Relaxed structures: F-43m SiGe(110) on Pnma SnS(100)

4 cells of SiGe(110) on 5 of SnS(100), with [1-10] along [010]; the film is strained by +1.3% and +0.0% in the plane and −0.2% along its normal. The learned potential PET-MAD placed the film on the substrate, for up to three pairs of terminations. DFT then relaxed up to 6 Å on each side of the interface, with the rest of the substrate held and the rest of the film rigid, and the same atoms of each slab alone.

The interface (Ge48H8S40Si48Sn40), relaxed in r2SCAN+rVV10:
184
Lattice="3.9622 0 0 0 22.1295 0 0 0 60.48" pbc="T T F"
Sn 2.967 3.968 7.569
Sn 2.967 8.394 7.569
Sn 2.967 12.82 7.569
Sn 2.967 17.246 7.569
Sn 2.967 21.672 7.569
S 0.986 2.235 7.933
S 0.986 6.661 7.933
S 0.986 11.087 7.933
S 0.986 15.512 7.933
S 0.986 19.938 7.933
S 2.965 0.009 10.133
S 2.965 4.435 10.133
S 2.965 8.861 10.133
S 2.965 13.286 10.133
S 2.965 17.712 10.133
Sn 0.98 1.739 10.481
Sn 0.98 6.165 10.481
Sn 0.98 10.591 10.481
Sn 0.98 15.017 10.481
Sn 0.98 19.443 10.481
Sn 2.972 2.769 13.18
Sn 2.972 7.195 13.18
Sn 2.972 11.621 13.18
Sn 2.972 16.047 13.18
Sn 2.972 20.473 13.18
S 0.991 0.069 13.526
S 0.991 4.495 13.526
S 0.991 8.921 13.526
S 0.991 13.347 13.526
S 0.991 17.773 13.526
S 2.972 2.282 15.77
S 2.972 6.708 15.77
S 2.972 11.134 15.77
S 2.972 15.56 15.77
S 2.972 19.986 15.77
Sn 0.991 0.557 16.116
Sn 0.991 4.982 16.116
Sn 0.991 9.408 16.116
Sn 0.991 13.834 16.116
Sn 0.991 18.26 16.116
Sn 2.972 3.869 18.761
Sn 2.972 8.295 18.761
Sn 2.972 12.721 18.761
Sn 2.972 17.147 18.761
Sn 2.972 21.573 18.761
S 0.991 2.144 19.108
S 0.991 6.569 19.108
S 0.991 10.995 19.108
S 0.991 15.421 19.108
S 0.991 19.847 19.108
S 2.972 4.356 21.352
S 2.972 8.782 21.352
S 2.972 13.208 21.352
S 2.972 17.634 21.352
S 2.972 22.06 21.352
Sn 0.991 1.656 21.698
Sn 0.991 6.082 21.698
Sn 0.991 10.508 21.698
Sn 0.991 14.934 21.698
Sn 0.991 19.36 21.698
Sn 2.939 11.826 24.317
Sn 3.089 16.502 24.405
S 1.105 18.135 24.74
Sn 3.118 20.759 24.661
Sn 1.176 3.056 24.808
S 0.942 13.424 24.84
Sn 1.18 6.345 24.901
S 3.161 7.931 24.921
S 1.135 0.321 25.518
S 3.16 3.733 26.328
S 2.998 11.212 26.951
S 3.174 15.919 27.125
S 3.119 20.028 27.084
Sn 0.989 9.469 27.316
Sn 0.305 13.489 27.695
Sn 1.134 5.399 27.819
Sn 1.142 21.523 27.955
S 3.121 1.171 28.434
S 3.122 7.056 28.509
Sn 1.164 17.087 28.565
Ge 1.139 3.863 30.101
Si 3.137 18.874 30.124
Si 3.121 2.463 30.154
Ge 1.11 9.512 30.159
Si 3.094 13.744 30.232
Ge 1.155 20.291 30.308
Si 3.095 8.151 30.383
Ge 1.124 15.102 30.387
Ge 3.126 1.115 32.146
Si 1.132 5.236 32.112
Si 1.14 10.879 32.122
Ge 3.125 12.243 32.12
Si 1.145 21.855 32.147
Ge 3.112 6.614 32.205
Ge 3.136 17.739 32.252
Si 1.155 16.394 32.357
Si 3.122 2.505 34.118
Ge 1.14 3.887 34.117
Si 3.12 8.057 34.127
Ge 1.14 9.454 34.096
Si 3.126 13.575 34.133
Ge 1.146 20.519 34.141
Ge 1.146 14.927 34.2
Si 3.128 19.161 34.163
Ge 3.123 1.133 36.093
Si 1.143 5.294 36.093
Ge 3.123 6.666 36.093
Si 1.143 10.826 36.093
Ge 3.123 12.198 36.093
Si 1.143 16.359 36.093
Ge 3.123 17.73 36.093
Si 1.143 21.891 36.093
Si 3.124 2.528 38.043
Ge 1.142 3.899 38.043
Si 3.124 8.06 38.043
Ge 1.142 9.432 38.043
Si 3.124 13.593 38.043
Ge 1.142 14.964 38.043
Si 3.124 19.125 38.043
Ge 1.142 20.497 38.043
Ge 3.123 1.133 39.993
Si 1.143 5.294 39.994
Ge 3.123 6.666 39.993
Si 1.143 10.826 39.994
Ge 3.123 12.198 39.993
Si 1.143 16.359 39.994
Ge 3.123 17.73 39.993
Si 1.143 21.891 39.994
Si 3.124 2.528 41.944
Ge 1.142 3.899 41.944
Si 3.124 8.06 41.944
Ge 1.142 9.432 41.944
Si 3.124 13.593 41.944
Ge 1.142 14.964 41.944
Si 3.124 19.125 41.944
Ge 1.142 20.497 41.944
Ge 3.123 1.133 43.894
Si 1.143 5.294 43.895
Ge 3.123 6.666 43.894
Si 1.143 10.826 43.895
Ge 3.123 12.198 43.894
Si 1.143 16.359 43.895
Ge 3.123 17.73 43.894
Si 1.143 21.891 43.895
Si 3.124 2.528 45.845
Ge 1.142 3.899 45.845
Si 3.124 8.06 45.845
Ge 1.142 9.432 45.845
Si 3.124 13.593 45.845
Ge 1.142 14.964 45.845
Si 3.124 19.125 45.845
Ge 1.142 20.497 45.845
Ge 3.128 1.133 47.791
Si 1.146 5.292 47.796
Ge 3.128 6.665 47.791
Si 1.146 10.824 47.796
Ge 3.128 12.197 47.791
Si 1.146 16.356 47.796
Ge 3.128 17.73 47.791
Si 1.146 21.889 47.796
Si 3.131 2.525 49.745
Ge 1.15 3.892 49.739
Si 3.131 8.057 49.745
Ge 1.15 9.425 49.739
Si 3.131 13.589 49.745
Ge 1.15 14.957 49.739
Si 3.131 19.122 49.745
Ge 1.15 20.489 49.739
Ge 3.131 1.101 51.653
Si 1.151 5.3 51.666
Ge 3.131 6.633 51.653
Si 1.151 10.832 51.666
Ge 3.131 12.166 51.653
Si 1.151 16.365 51.666
Ge 3.131 17.698 51.653
Si 1.151 21.897 51.666
H 3.132 1.986 52.91
H 1.152 4.431 52.882
H 3.132 7.518 52.91
H 1.152 9.963 52.882
H 3.132 13.05 52.91
H 1.152 15.496 52.882
H 3.132 18.583 52.91
H 1.152 21.028 52.882

The strained slab of F-43m SiGe(110) alone (Ge48H8Si48), relaxed in r2SCAN+rVV10:
104
Lattice="3.9622 0 0 0 22.1295 0 0 0 36" pbc="T T F"
Ge 1.152 4.129 6.535
Ge 1.154 9.66 6.537
Ge 1.152 15.193 6.536
Ge 1.152 20.726 6.537
Si 3.133 2.958 7.276
Si 3.135 8.489 7.278
Si 3.132 14.021 7.276
Si 3.133 19.555 7.278
Si 1.154 5.282 8.701
Si 1.153 10.815 8.702
Si 1.153 16.348 8.702
Si 1.153 21.881 8.702
Ge 3.134 1.121 8.753
Ge 3.135 6.652 8.754
Ge 3.134 12.185 8.753
Ge 3.134 17.718 8.753
Si 3.134 2.556 10.718
Ge 1.153 3.937 10.696
Si 3.134 8.088 10.717
Ge 1.153 9.469 10.696
Si 3.134 13.62 10.717
Ge 1.153 15.002 10.696
Si 3.134 19.153 10.718
Ge 1.153 20.535 10.696
Ge 3.133 1.153 12.668
Si 1.153 5.313 12.669
Ge 3.133 6.685 12.668
Si 1.153 10.846 12.669
Ge 3.133 12.217 12.668
Si 1.153 16.378 12.669
Ge 3.133 17.75 12.668
Si 1.153 21.91 12.669
Si 3.134 2.547 14.619
Ge 1.152 3.919 14.619
Si 3.134 8.079 14.619
Ge 1.152 9.451 14.619
Si 3.134 13.612 14.619
Ge 1.152 14.983 14.619
Si 3.134 19.144 14.619
Ge 1.152 20.516 14.619
Ge 3.133 1.153 16.569
Si 1.153 5.313 16.57
Ge 3.133 6.685 16.569
Si 1.153 10.846 16.57
Ge 3.133 12.217 16.569
Si 1.153 16.378 16.57
Ge 3.133 17.75 16.569
Si 1.153 21.91 16.57
Si 3.134 2.547 18.52
Ge 1.152 3.919 18.52
Si 3.134 8.079 18.52
Ge 1.152 9.451 18.52
Si 3.134 13.612 18.52
Ge 1.152 14.983 18.52
Si 3.134 19.144 18.52
Ge 1.152 20.516 18.52
Ge 3.133 1.153 20.47
Si 1.153 5.313 20.471
Ge 3.133 6.685 20.47
Si 1.153 10.846 20.471
Ge 3.133 12.217 20.47
Si 1.153 16.378 20.471
Ge 3.133 17.75 20.47
Si 1.153 21.91 20.471
Si 3.134 2.547 22.421
Ge 1.152 3.919 22.421
Si 3.134 8.079 22.421
Ge 1.152 9.451 22.421
Si 3.134 13.612 22.421
Ge 1.152 14.983 22.421
Si 3.134 19.144 22.421
Ge 1.152 20.516 22.421
Ge 3.138 1.152 24.367
Si 1.157 5.311 24.372
Ge 3.138 6.684 24.367
Si 1.157 10.843 24.372
Ge 3.138 12.217 24.367
Si 1.157 16.375 24.372
Ge 3.138 17.749 24.367
Si 1.157 21.908 24.372
Si 3.141 2.544 26.321
Ge 1.16 3.912 26.315
Si 3.141 8.076 26.321
Ge 1.16 9.444 26.315
Si 3.141 13.608 26.321
Ge 1.16 14.976 26.315
Si 3.141 19.141 26.321
Ge 1.16 20.509 26.315
Ge 3.141 1.12 28.229
Si 1.161 5.319 28.242
Ge 3.141 6.653 28.229
Si 1.161 10.852 28.242
Ge 3.141 12.185 28.229
Si 1.161 16.384 28.242
Ge 3.141 17.717 28.229
Si 1.161 21.916 28.242
H 3.142 2.005 29.486
H 1.162 4.45 29.458
H 3.142 7.537 29.486
H 1.162 9.983 29.458
H 3.142 13.07 29.486
H 1.162 15.515 29.458
H 3.142 18.602 29.486
H 1.162 21.047 29.458
